Relaxed structures from a DFT study of Zn substituting for Al at the Σ5 (310)[001] symmetric tilt grain boundary in CsCl-type RuAl

They can include metastable forms and reference structures, such as a clean host or a free molecule. Learned potentials proposed many of the starting structures, and made any amorphous part.

A periodic cell (Al77Ru78Zn), relaxed in r2SCAN with the first 24 atoms held:
156
Lattice="8.9491 0 0 0 9.4332 0 0 0 25.0331" pbc="T T T"
Ru 1.492 8.683 0.612
Ru 4.475 8.683 0.612
Ru 7.458 8.683 0.612
Al 0 4.099 0.861
Al 2.983 4.099 0.861
Al 5.966 4.099 0.861
Ru 1.492 5.923 1.692
Ru 4.475 5.923 1.692
Ru 7.458 5.923 1.692
Al 0 0.98 1.961
Al 2.983 0.98 1.961
Al 5.966 0.98 1.961
Al 0 8.631 23.527
Al 2.983 8.631 23.527
Al 5.966 8.631 23.527
Ru 1.492 3.82 23.87
Ru 4.475 3.82 23.87
Ru 7.458 3.82 23.87
Al 0 1.786 24.472
Al 2.983 1.786 24.472
Al 5.966 1.786 24.472
Ru 0 6.539 24.729
Ru 2.983 6.539 24.729
Ru 5.966 6.539 24.729
Ru 1.492 2.958 2.543
Ru 4.475 2.958 2.543
Ru 7.458 2.958 2.543
Al 0 7.75 2.632
Al 2.983 7.75 2.631
Al 5.966 7.75 2.631
Al 0 4.806 3.623
Al 2.983 4.806 3.623
Al 5.966 4.806 3.623
Ru 1.492 0.101 3.687
Ru 4.475 0.1 3.686
Ru 7.458 0.101 3.687
Al 0.001 2.029 4.538
Al 2.986 2.029 4.539
Al 5.965 2.029 4.539
Ru 1.492 6.714 4.487
Ru 4.474 6.714 4.486
Ru 7.457 6.714 4.487
Ru 1.493 3.868 5.49
Ru 4.475 3.869 5.491
Ru 7.458 3.868 5.49
Al 0 8.547 5.549
Al 2.984 8.548 5.549
Al 5.966 8.548 5.549
Ru 1.494 1.036 6.429
Ru 4.476 1.034 6.433
Ru 7.458 1.036 6.429
Al 0.001 5.791 6.367
Al 2.984 5.791 6.368
Al 5.967 5.791 6.368
Al 0.002 2.881 7.389
Al 2.986 2.879 7.394
Al 5.967 2.879 7.394
Ru 1.493 7.618 7.411
Ru 4.476 7.618 7.409
Ru 7.459 7.618 7.411
Ru 1.494 4.816 8.233
Ru 4.477 4.816 8.236
Ru 7.46 4.817 8.233
Al 0.002 0.114 8.297
Al 2.984 0.108 8.308
Al 5.969 0.108 8.308
Al 0.002 6.589 9.319
Al 2.986 6.598 9.297
Al 5.966 6.598 9.297
Ru 1.492 1.974 9.356
Ru 4.477 1.975 9.363
Ru 7.463 1.974 9.356
Al 0.002 3.931 10.001
Al 2.984 3.939 10.006
Al 5.97 3.939 10.006
Ru 1.491 8.468 10.16
Ru 4.477 8.474 10.185
Ru 7.463 8.468 10.16
Al 0.003 0.775 11.034
Al 2.975 0.789 11.024
Al 5.98 0.789 11.024
Ru 1.5 5.577 11.336
Ru 4.477 5.608 11.341
Ru 7.454 5.577 11.335
Al 2.967 7.631 11.941
Al 5.986 7.631 11.941
Zn 0.002 7.673 12.058
Ru 0.001 2.903 12.208
Ru 2.979 2.906 12.206
Ru 5.972 2.906 12.206
Ru 4.478 0.765 13.137
Ru 1.496 0.794 13.152
Ru 7.46 0.794 13.152
Al 2.985 5.349 13.378
Al 5.969 5.349 13.378
Al 0.002 5.371 13.37
Ru 1.49 3.532 14.206
Ru 4.476 3.524 14.205
Ru 7.462 3.532 14.207
Al 0.002 8.463 14.465
Al 2.984 8.464 14.468
Al 5.97 8.464 14.468
Ru 1.495 6.486 15.069
Ru 4.477 6.487 15.063
Ru 7.459 6.486 15.069
Al 0.002 1.698 15.156
Al 2.985 1.697 15.15
Al 5.969 1.697 15.15
Al 0.002 4.635 16.137
Al 2.987 4.635 16.138
Al 5.966 4.635 16.138
Ru 1.493 9.339 16.202
Ru 4.477 9.339 16.201
Ru 7.461 9.339 16.202
Ru 1.494 2.728 17.004
Ru 4.477 2.725 17.003
Ru 7.459 2.728 17.004
Al 0.002 7.412 17.055
Al 2.985 7.411 17.054
Al 5.968 7.411 17.054
Ru 1.494 5.566 18.008
Ru 4.476 5.567 18.007
Ru 7.459 5.566 18.008
Al 0.002 0.888 18.063
Al 2.984 0.887 18.062
Al 5.968 0.887 18.062
Al 0.001 3.645 18.888
Al 2.985 3.645 18.888
Al 5.966 3.645 18.888
Ru 1.492 8.397 18.946
Ru 4.476 8.397 18.946
Ru 7.459 8.397 18.946
Ru 1.492 1.813 19.926
Ru 4.475 1.813 19.925
Ru 7.458 1.813 19.926
Al 0.001 6.547 19.908
Al 2.984 6.547 19.908
Al 5.967 6.547 19.908
Ru 1.492 4.612 20.759
Ru 4.475 4.612 20.759
Ru 7.458 4.612 20.759
Al 0.001 9.322 20.817
Al 2.983 9.322 20.817
Al 5.967 9.322 20.817
Al 0.001 2.828 21.816
Al 2.984 2.828 21.816
Al 5.966 2.828 21.816
Ru 1.492 7.451 21.868
Ru 4.475 7.451 21.867
Ru 7.458 7.451 21.868
Al 0 5.489 22.531
Al 2.983 5.489 22.531
Al 5.966 5.489 22.531
Ru 1.492 0.954 22.699
Ru 4.475 0.954 22.699
Ru 7.458 0.954 22.699

A periodic cell (Al77Ru78Zn), relaxed in r2SCAN with the first 24 atoms held:
156
Lattice="8.9491 0 0 0 9.4332 0 0 0 25.0331" pbc="T T T"
Ru 1.492 8.683 0.612
Ru 4.475 8.683 0.612
Ru 7.458 8.683 0.612
Al 0 4.099 0.861
Al 2.983 4.099 0.861
Al 5.966 4.099 0.861
Ru 1.492 5.923 1.692
Ru 4.475 5.923 1.692
Ru 7.458 5.923 1.692
Al 0 0.98 1.961
Al 2.983 0.98 1.961
Al 5.966 0.98 1.961
Al 0 8.631 23.527
Al 2.983 8.631 23.527
Al 5.966 8.631 23.527
Ru 1.492 3.82 23.87
Ru 4.475 3.82 23.87
Ru 7.458 3.82 23.87
Al 0 1.786 24.472
Al 2.983 1.786 24.472
Al 5.966 1.786 24.472
Ru 0 6.539 24.729
Ru 2.983 6.539 24.729
Ru 5.966 6.539 24.729
Ru 1.492 2.96 2.545
Ru 4.475 2.96 2.545
Ru 7.458 2.96 2.545
Al 0 7.751 2.633
Al 2.983 7.751 2.633
Al 5.966 7.751 2.633
Al 0 4.811 3.623
Al 2.983 4.811 3.623
Al 5.966 4.811 3.623
Ru 1.492 0.104 3.688
Ru 4.475 0.104 3.688
Ru 7.458 0.104 3.688
Al 0.001 2.034 4.539
Al 2.984 2.034 4.54
Al 5.967 2.034 4.54
Ru 1.491 6.719 4.488
Ru 4.475 6.719 4.488
Ru 7.458 6.719 4.488
Ru 1.492 3.877 5.491
Ru 4.475 3.877 5.492
Ru 7.459 3.877 5.491
Al 0.001 8.556 5.55
Al 2.983 8.556 5.55
Al 5.967 8.556 5.55
Ru 1.493 1.046 6.432
Ru 4.476 1.046 6.432
Ru 7.46 1.046 6.432
Al 0.001 5.799 6.372
Al 2.984 5.799 6.373
Al 5.968 5.799 6.373
Al 0.002 2.895 7.393
Al 2.985 2.896 7.393
Al 5.968 2.896 7.393
Ru 1.492 7.629 7.412
Ru 4.476 7.63 7.412
Ru 7.459 7.629 7.412
Ru 1.493 4.831 8.244
Ru 4.477 4.832 8.244
Ru 7.46 4.831 8.244
Al 0.002 0.12 8.306
Al 2.982 0.12 8.304
Al 5.971 0.12 8.304
Al 0.002 6.616 9.306
Al 2.982 6.615 9.303
Al 5.971 6.615 9.303
Ru 1.494 1.991 9.355
Ru 4.477 1.992 9.351
Ru 7.461 1.992 9.355
Al 0.003 3.954 10.017
Al 2.985 3.954 10.017
Al 5.969 3.954 10.017
Ru 1.492 8.487 10.19
Ru 4.477 8.487 10.181
Ru 7.462 8.486 10.19
Al 0.003 0.81 11.02
Al 2.989 0.81 11.01
Al 5.966 0.81 11.01
Ru 1.492 5.625 11.35
Ru 4.477 5.629 11.349
Ru 7.462 5.624 11.35
Al 0.002 7.666 11.99
Al 2.988 7.658 11.961
Al 5.966 7.658 11.961
Ru 0 2.91 12.216
Ru 2.982 2.902 12.215
Ru 5.969 2.902 12.215
Ru 1.513 0.775 13.12
Ru 4.478 0.753 13.131
Ru 7.442 0.775 13.12
Al 0.003 5.332 13.382
Al 2.981 5.337 13.379
Al 5.973 5.337 13.379
Ru 1.494 3.504 14.223
Ru 4.476 3.51 14.215
Ru 7.458 3.504 14.223
Zn 0.002 8.442 14.372
Al 2.975 8.454 14.482
Al 5.979 8.454 14.482
Al 0.002 1.656 15.133
Ru 1.495 6.463 15.065
Ru 4.477 6.476 15.055
Ru 7.459 6.463 15.064
Al 2.984 1.674 15.152
Al 5.969 1.674 15.152
Al 0.002 4.621 16.142
Al 2.985 4.627 16.137
Al 5.968 4.627 16.137
Ru 1.486 9.325 16.214
Ru 4.477 9.326 16.205
Ru 7.468 9.325 16.214
Ru 1.492 2.71 17.002
Ru 4.477 2.715 17.001
Ru 7.461 2.71 17.002
Al 0.002 7.394 17.035
Al 2.984 7.396 17.051
Al 5.969 7.396 17.051
Ru 1.493 5.554 18.006
Ru 4.476 5.557 18.006
Ru 7.459 5.554 18.006
Al 0.002 0.88 18.071
Al 2.983 0.877 18.06
Al 5.969 0.877 18.061
Al 0.001 3.635 18.887
Al 2.984 3.635 18.886
Al 5.967 3.635 18.886
Ru 1.492 8.388 18.942
Ru 4.475 8.387 18.944
Ru 7.459 8.388 18.942
Ru 1.494 1.807 19.928
Ru 4.475 1.805 19.925
Ru 7.457 1.807 19.928
Al 0.001 6.54 19.906
Al 2.983 6.54 19.907
Al 5.967 6.54 19.907
Ru 1.492 4.606 20.758
Ru 4.475 4.607 20.758
Ru 7.458 4.606 20.758
Al 0 9.316 20.815
Al 2.983 9.316 20.815
Al 5.966 9.316 20.815
Al 0 2.826 21.817
Al 2.985 2.825 21.816
Al 5.965 2.825 21.816
Ru 1.491 7.448 21.866
Ru 4.475 7.448 21.867
Ru 7.458 7.448 21.866
Al 0 5.487 22.53
Al 2.983 5.487 22.53
Al 5.966 5.487 22.53
Ru 1.492 0.953 22.698
Ru 4.475 0.952 22.699
Ru 7.458 0.953 22.698

A periodic cell (Al77Ru78Zn), relaxed in r2SCAN with the first 24 atoms held:
156
Lattice="8.9491 0 0 0 9.4332 0 0 0 25.0331" pbc="T T T"
Ru 1.492 8.683 0.612
Ru 4.475 8.683 0.612
Ru 7.458 8.683 0.612
Al 0 4.099 0.861
Al 2.983 4.099 0.861
Al 5.966 4.099 0.861
Ru 1.492 5.923 1.692
Ru 4.475 5.923 1.692
Ru 7.458 5.923 1.692
Al 0 0.98 1.961
Al 2.983 0.98 1.961
Al 5.966 0.98 1.961
Al 0 8.631 23.527
Al 2.983 8.631 23.527
Al 5.966 8.631 23.527
Ru 1.492 3.82 23.87
Ru 4.475 3.82 23.87
Ru 7.458 3.82 23.87
Al 0 1.786 24.472
Al 2.983 1.786 24.472
Al 5.966 1.786 24.472
Ru 0 6.539 24.729
Ru 2.983 6.539 24.729
Ru 5.966 6.539 24.729
Ru 1.492 2.958 2.542
Ru 4.475 2.959 2.543
Ru 7.458 2.958 2.542
Al 0 7.751 2.631
Al 2.983 7.75 2.632
Al 5.966 7.75 2.632
Al 0 4.808 3.62
Al 2.983 4.808 3.621
Al 5.966 4.808 3.621
Ru 1.492 0.102 3.686
Ru 4.475 0.102 3.685
Ru 7.458 0.102 3.686
Al 0.001 2.031 4.537
Al 2.984 2.031 4.537
Al 5.966 2.031 4.537
Ru 1.491 6.716 4.486
Ru 4.474 6.716 4.485
Ru 7.458 6.716 4.486
Ru 1.492 3.871 5.487
Ru 4.475 3.872 5.488
Ru 7.459 3.871 5.487
Al 0.001 8.552 5.547
Al 2.985 8.551 5.547
Al 5.965 8.551 5.547
Ru 1.493 1.04 6.428
Ru 4.476 1.04 6.428
Ru 7.459 1.04 6.428
Al 0.001 5.792 6.37
Al 2.983 5.794 6.367
Al 5.969 5.794 6.367
Al 0.002 2.889 7.388
Al 2.985 2.887 7.387
Al 5.968 2.887 7.387
Ru 1.493 7.625 7.407
Ru 4.476 7.621 7.41
Ru 7.459 7.625 7.407
Ru 1.496 4.821 8.235
Ru 4.477 4.824 8.235
Ru 7.457 4.821 8.235
Al 0.002 0.116 8.3
Al 2.985 0.112 8.3
Al 5.968 0.112 8.3
Ru 1.498 1.982 9.348
Ru 4.477 1.98 9.347
Ru 7.457 1.982 9.348
Al 0.002 6.605 9.289
Al 2.984 6.605 9.299
Al 5.969 6.605 9.299
Al 0.003 3.933 10.013
Al 2.991 3.942 10.007
Al 5.963 3.942 10.007
Ru 1.492 8.484 10.181
Ru 4.477 8.479 10.184
Ru 7.462 8.484 10.181
Al 0.003 0.81 11.018
Al 2.988 0.805 11.016
Al 5.967 0.805 11.016
Ru 1.499 5.603 11.298
Ru 7.455 5.603 11.298
Ru 4.477 5.605 11.358
Al 0.002 7.627 11.95
Al 2.978 7.639 11.949
Al 5.976 7.639 11.949
Ru 0.001 2.9 12.243
Ru 2.963 2.909 12.211
Ru 5.987 2.909 12.211
Ru 1.498 0.745 13.136
Ru 7.457 0.745 13.136
Ru 4.478 0.767 13.134
Zn 0.002 5.422 13.345
Al 2.954 5.344 13.378
Al 5.999 5.344 13.378
Ru 1.474 3.517 14.22
Ru 4.476 3.525 14.201
Ru 7.478 3.517 14.22
Al 0.002 8.442 14.483
Al 2.983 8.447 14.475
Al 5.971 8.447 14.475
Al 2.985 1.693 15.14
Al 5.968 1.693 15.14
Ru 1.498 6.479 15.109
Ru 4.477 6.473 15.055
Ru 7.456 6.479 15.109
Al 0.002 1.676 15.152
Al 0.002 4.631 16.144
Al 2.99 4.627 16.144
Al 5.963 4.627 16.144
Ru 1.497 9.335 16.207
Ru 4.477 9.337 16.198
Ru 7.457 9.335 16.207
Ru 1.494 2.718 17.003
Ru 4.477 2.718 17.001
Ru 7.459 2.718 17.003
Al 0.002 7.409 17.07
Al 2.99 7.405 17.057
Al 5.963 7.406 17.057
Ru 1.496 5.562 18.016
Ru 4.476 5.561 18.012
Ru 7.457 5.562 18.016
Al 0.002 0.883 18.066
Al 2.987 0.882 18.065
Al 5.966 0.882 18.065
Al 0.001 3.639 18.888
Al 2.984 3.638 18.888
Al 5.967 3.638 18.888
Ru 4.475 8.393 18.948
Ru 1.494 8.395 18.951
Ru 7.457 8.395 18.951
Ru 1.492 1.81 19.927
Ru 4.475 1.811 19.927
Ru 7.458 1.81 19.927
Al 0.001 6.545 19.912
Al 2.985 6.545 19.912
Al 5.966 6.545 19.912
Ru 1.492 4.609 20.76
Ru 4.475 4.609 20.759
Ru 7.458 4.609 20.76
Al 0 9.32 20.819
Al 2.985 9.32 20.819
Al 5.965 9.32 20.819
Al 0 2.826 21.817
Al 2.984 2.826 21.817
Al 5.966 2.826 21.817
Ru 1.492 7.449 21.87
Ru 4.475 7.45 21.87
Ru 7.458 7.449 21.87
Al 0 5.487 22.532
Al 2.984 5.487 22.532
Al 5.966 5.487 22.532
Ru 1.492 0.954 22.699
Ru 4.475 0.954 22.7
Ru 7.458 0.954 22.7

A periodic cell (Al77Ru78Zn), relaxed in r2SCAN with the first 24 atoms held:
156
Lattice="8.9491 0 0 0 9.4332 0 0 0 25.0331" pbc="T T T"
Ru 1.492 8.683 0.612
Ru 4.475 8.683 0.612
Ru 7.458 8.683 0.612
Al 0 4.099 0.861
Al 2.983 4.099 0.861
Al 5.966 4.099 0.861
Ru 1.492 5.923 1.692
Ru 4.475 5.923 1.692
Ru 7.458 5.923 1.692
Al 0 0.98 1.961
Al 2.983 0.98 1.961
Al 5.966 0.98 1.961
Al 0 8.631 23.527
Al 2.983 8.631 23.527
Al 5.966 8.631 23.527
Ru 1.492 3.82 23.87
Ru 4.475 3.82 23.87
Ru 7.458 3.82 23.87
Al 0 1.786 24.472
Al 2.983 1.786 24.472
Al 5.966 1.786 24.472
Ru 0 6.539 24.729
Ru 2.983 6.539 24.729
Ru 5.966 6.539 24.729
Ru 1.492 2.958 2.542
Ru 4.475 2.958 2.54
Ru 7.458 2.958 2.542
Al 0 7.749 2.632
Al 2.983 7.75 2.631
Al 5.966 7.75 2.631
Al 0 4.808 3.62
Al 2.984 4.806 3.62
Al 5.966 4.806 3.62
Ru 1.492 0.101 3.686
Ru 4.475 0.1 3.685
Ru 7.458 0.101 3.686
Al 0.001 2.03 4.535
Al 2.984 2.03 4.534
Al 5.967 2.03 4.535
Ru 1.493 6.713 4.486
Ru 4.475 6.713 4.486
Ru 7.456 6.713 4.486
Ru 1.493 3.869 5.486
Ru 4.475 3.868 5.487
Ru 7.458 3.869 5.486
Al 0.001 8.545 5.546
Al 2.983 8.546 5.546
Al 5.967 8.546 5.545
Ru 1.494 1.036 6.423
Ru 4.476 1.037 6.423
Ru 7.458 1.036 6.423
Al 0.001 5.787 6.369
Al 2.984 5.787 6.37
Al 5.968 5.787 6.37
Al 0.002 2.883 7.383
Al 2.986 2.883 7.388
Al 5.966 2.883 7.388
Ru 1.494 7.614 7.405
Ru 4.476 7.616 7.405
Ru 7.458 7.614 7.406
Ru 1.492 4.811 8.24
Ru 4.477 4.816 8.24
Ru 7.462 4.811 8.24
Al 0.002 0.116 8.295
Al 2.991 0.111 8.292
Al 5.962 0.111 8.292
Ru 1.499 1.973 9.334
Ru 4.478 1.974 9.349
Ru 7.456 1.973 9.334
Al 0.002 6.586 9.294
Al 2.99 6.596 9.297
Al 5.963 6.596 9.297
Al 0.003 3.918 10.029
Al 2.983 3.932 10.01
Al 5.971 3.932 10.01
Ru 1.502 8.46 10.143
Ru 7.453 8.46 10.143
Ru 4.477 8.48 10.18
Zn 0.003 0.806 11.038
Al 2.971 0.799 11.017
Al 5.985 0.799 11.017
Ru 1.493 5.609 11.341
Ru 4.477 5.607 11.344
Ru 7.461 5.609 11.341
Al 2.977 7.646 11.942
Al 5.977 7.646 11.942
Al 0.003 7.667 11.927
Ru 2.955 2.908 12.218
Ru 5.995 2.908 12.218
Ru 0.002 2.911 12.267
Ru 4.478 0.765 13.129
Ru 1.49 0.786 13.163
Ru 7.465 0.786 13.163
Al 0.002 5.363 13.379
Al 2.985 5.352 13.38
Al 5.968 5.351 13.38
Ru 1.492 3.535 14.234
Ru 4.476 3.525 14.207
Ru 7.46 3.535 14.233
Al 0.002 8.46 14.473
Al 2.985 8.465 14.47
Al 5.968 8.465 14.47
Ru 1.496 6.487 15.069
Ru 4.477 6.487 15.067
Ru 7.458 6.487 15.068
Al 0.002 1.694 15.168
Al 2.988 1.694 15.151
Al 5.965 1.694 15.151
Al 2.991 4.638 16.147
Al 5.962 4.638 16.147
Al 0.002 4.644 16.153
Ru 1.496 9.34 16.204
Ru 4.477 9.338 16.203
Ru 7.458 9.34 16.204
Ru 1.495 2.728 17.009
Ru 4.477 2.725 17.007
Ru 7.458 2.728 17.009
Al 0.002 7.412 17.058
Al 2.985 7.411 17.057
Al 5.968 7.411 17.057
Ru 1.495 5.569 18.014
Ru 4.476 5.569 18.014
Ru 7.458 5.569 18.014
Al 0.002 0.887 18.066
Al 2.985 0.888 18.066
Al 5.967 0.888 18.066
Al 0.001 3.646 18.892
Al 2.985 3.645 18.892
Al 5.966 3.645 18.892
Ru 1.492 8.397 18.948
Ru 4.475 8.398 18.948
Ru 7.459 8.398 18.948
Ru 1.492 1.814 19.929
Ru 4.475 1.813 19.929
Ru 7.458 1.814 19.929
Al 0.001 6.548 19.912
Al 2.984 6.549 19.913
Al 5.967 6.549 19.913
Ru 1.492 4.612 20.762
Ru 4.475 4.612 20.762
Ru 7.458 4.612 20.762
Al 0 9.322 20.819
Al 2.983 9.322 20.819
Al 5.967 9.322 20.819
Al 0 2.829 21.818
Al 2.983 2.828 21.818
Al 5.966 2.829 21.818
Ru 1.492 7.451 21.87
Ru 4.475 7.452 21.87
Ru 7.458 7.451 21.87
Al 0 5.489 22.533
Al 2.983 5.489 22.533
Al 5.966 5.489 22.533
Ru 1.492 0.954 22.7
Ru 4.475 0.954 22.7
Ru 7.458 0.954 22.7

A periodic cell (Al77Ru78Zn), relaxed in r2SCAN with the first 24 atoms held:
156
Lattice="8.9491 0 0 0 9.4332 0 0 0 25.0331" pbc="T T T"
Ru 1.492 8.683 0.612
Ru 4.475 8.683 0.612
Ru 7.458 8.683 0.612
Al 0 4.099 0.861
Al 2.983 4.099 0.861
Al 5.966 4.099 0.861
Ru 1.492 5.923 1.692
Ru 4.475 5.923 1.692
Ru 7.458 5.923 1.692
Al 0 0.98 1.961
Al 2.983 0.98 1.961
Al 5.966 0.98 1.961
Al 0 8.631 23.527
Al 2.983 8.631 23.527
Al 5.966 8.631 23.527
Ru 1.492 3.82 23.87
Ru 4.475 3.82 23.87
Ru 7.458 3.82 23.87
Al 0 1.786 24.472
Al 2.983 1.786 24.472
Al 5.966 1.786 24.472
Ru 0 6.539 24.729
Ru 2.983 6.539 24.729
Ru 5.966 6.539 24.729
Ru 1.492 2.961 2.544
Ru 4.475 2.961 2.544
Ru 7.458 2.961 2.544
Al 0 7.751 2.633
Al 2.983 7.751 2.633
Al 5.966 7.751 2.633
Al 0.001 4.812 3.622
Al 2.983 4.812 3.622
Al 5.967 4.812 3.622
Ru 1.492 0.105 3.687
Ru 4.475 0.105 3.686
Ru 7.458 0.105 3.687
Al 0.001 2.037 4.537
Al 2.984 2.037 4.537
Al 5.967 2.037 4.537
Ru 1.491 6.72 4.488
Ru 4.475 6.72 4.488
Ru 7.458 6.72 4.488
Ru 1.492 3.879 5.49
Ru 4.476 3.879 5.49
Ru 7.459 3.879 5.49
Al 0.001 8.557 5.548
Al 2.984 8.557 5.548
Al 5.967 8.557 5.548
Ru 1.493 1.049 6.428
Ru 4.476 1.049 6.428
Ru 7.459 1.049 6.428
Al 0.001 5.8 6.374
Al 2.984 5.799 6.374
Al 5.968 5.799 6.374
Al 0.002 2.9 7.392
Al 2.984 2.902 7.389
Al 5.969 2.902 7.389
Ru 1.493 7.631 7.409
Ru 4.476 7.631 7.409
Ru 7.459 7.631 7.41
Ru 1.492 4.833 8.248
Ru 4.477 4.835 8.248
Ru 7.462 4.833 8.248
Al 0.002 0.125 8.297
Al 2.985 0.124 8.296
Al 5.969 0.124 8.296
Ru 1.497 1.998 9.347
Ru 4.478 1.997 9.341
Ru 7.458 1.998 9.347
Al 0.002 6.62 9.304
Al 2.982 6.617 9.302
Al 5.971 6.617 9.302
Al 0.003 3.952 10.03
Al 2.986 3.958 10.024
Al 5.968 3.958 10.024
Ru 1.494 8.495 10.178
Ru 4.477 8.486 10.176
Ru 7.46 8.495 10.178
Al 0.003 0.823 10.996
Al 2.995 0.815 10.995
Al 5.961 0.815 10.995
Ru 1.491 5.636 11.348
Ru 7.463 5.636 11.349
Ru 4.477 5.637 11.354
Al 0.003 7.687 11.971
Al 2.978 7.68 11.965
Al 5.976 7.68 11.965
Ru 0.001 2.897 12.237
Ru 2.965 2.894 12.218
Ru 5.984 2.894 12.218
Ru 1.511 0.68 13.083
Ru 4.478 0.738 13.117
Ru 7.445 0.68 13.082
Al 0.003 5.336 13.377
Al 2.982 5.337 13.373
Al 5.972 5.337 13.373
Ru 1.504 3.517 14.228
Ru 4.476 3.508 14.207
Ru 7.449 3.516 14.227
Al 2.98 8.444 14.487
Al 5.974 8.444 14.487
Al 0.002 8.454 14.499
Zn 0.002 1.642 15.072
Al 2.991 1.668 15.132
Al 5.962 1.668 15.132
Ru 1.494 6.467 15.065
Ru 4.477 6.469 15.056
Ru 7.46 6.467 15.065
Al 0.002 4.63 16.144
Al 2.993 4.622 16.145
Al 5.96 4.622 16.144
Ru 1.5 9.326 16.228
Ru 4.477 9.321 16.207
Ru 7.454 9.326 16.228
Ru 1.486 2.7 16.979
Ru 4.477 2.708 17.001
Ru 7.467 2.7 16.979
Al 0.002 7.39 17.062
Al 2.985 7.392 17.056
Al 5.968 7.392 17.056
Ru 1.495 5.55 18.011
Ru 7.457 5.55 18.011
Ru 4.476 5.553 18.011
Al 0.002 0.875 18.082
Al 2.99 0.88 18.072
Al 5.963 0.88 18.072
Al 0.001 3.626 18.881
Al 2.978 3.627 18.878
Al 5.973 3.627 18.878
Ru 1.496 8.382 18.948
Ru 4.475 8.384 18.949
Ru 7.454 8.382 18.948
Ru 1.494 1.805 19.931
Ru 4.475 1.808 19.93
Ru 7.456 1.805 19.93
Al 0.001 6.538 19.909
Al 2.984 6.538 19.912
Al 5.966 6.537 19.912
Ru 1.491 4.603 20.757
Ru 4.475 4.602 20.755
Ru 7.458 4.603 20.757
Al 0 9.313 20.817
Al 2.985 9.314 20.819
Al 5.965 9.314 20.819
Al 0 2.825 21.818
Al 2.983 2.826 21.82
Al 5.967 2.826 21.82
Ru 1.492 7.447 21.868
Ru 4.475 7.446 21.87
Ru 7.458 7.447 21.868
Al 0 5.486 22.53
Al 2.984 5.485 22.53
Al 5.966 5.485 22.53
Ru 1.491 0.952 22.698
Ru 4.475 0.952 22.699
Ru 7.458 0.952 22.698
